Relaxed structures from a DFT study of gaseous SiCl2; name: silicon dichloride

They can include metastable forms and fragments. An ion may have rearranged or come apart. Learned potentials proposed many of the starting structures.

The cation of SiCl2 (2 Cl and 1 Si atoms, charge +1, doublet), relaxed in ωB97X-D3(BJ):
3
pbc="F F F"
Si 0.273 0.522 0.238
Cl -1.571 0.096 0.743
Cl 1.298 -0.618 -0.982

The anion of SiCl2 (2 Cl and 1 Si atoms, charge -1, doublet), relaxed in ωB97X-D3(BJ):
3
pbc="F F F"
Si -0.268 0.348 -0.864
Cl -1.382 0.151 1.033
Cl 1.65 -0.499 -0.169
